Relaxed crystal structures

Sc4Cu2In5 (P2/m), relaxed in r2SCAN:
{"group": "P2/m", "cell": {"a": 7.44, "b": 3.376, "c": 9.12, "beta": 94.37}, "sites": [["Sc", "2m", 0.2865, 0, 0.5671], ["Sc", "2m", 0.3087, 0, 0.149], ["Cu", "2n", 0.4269, 0.5, 0.3713], ["In", "1b", 0, 0.5, 0], ["In", "2n", 0.0454, 0.5, 0.3342], ["In", "2n", 0.3488, 0.5, 0.8577]]}

Sc5In2Si (I4/mcm), relaxed in r2SCAN:
{"group": "I4/mcm", "cell": {"a": 11.277, "c": 5.476}, "sites": [["Sc", "4b", 0, 0.5, 0.25], ["Sc", "16k", 0.0765, 0.2089, 0], ["In", "8h", 0.1639, 0.6639, 0], ["Si", "4a", 0, 0, 0.25]]}

ErScIn (P63/mmc), relaxed in r2SCAN:
{"group": "P6_3/mmc", "cell": {"a": 5.134, "c": 6.58}, "sites": [["Er", "2a", 0, 0, 0], ["Sc", "2c", "1/3", "2/3", 0.25], ["In", "2d", "1/3", "2/3", 0.75]]}

Sc3MgIn2 (C2/m), relaxed in r2SCAN:
{"group": "C2/m", "cell": {"a": 8.907, "b": 4.901, "c": 12.328, "beta": 93.86}, "sites": [["Sc", "4i", 0.0039, 0, 0.2517], ["Sc", "4i", 0.3309, 0, 0.5796], ["Sc", "4i", 0.334, 0, 0.0802], ["Mg", "4i", 0.3307, 0, 0.8313], ["In", "2a", 0, 0, 0], ["In", "2c", 0, 0, 0.5], ["In", "4i", 0.3362, 0, 0.3235]]}

Sc3MgIn4 (I4/mmm), relaxed in r2SCAN:
{"group": "I4/mmm", "cell": {"a": 4.494, "c": 17.522}, "sites": [["Sc", "2a", 0, 0, 0], ["Sc", "4e", 0, 0, 0.2453], ["Mg", "2b", 0, 0, 0.5], ["In", "8g", 0, 0.5, 0.1241]]}
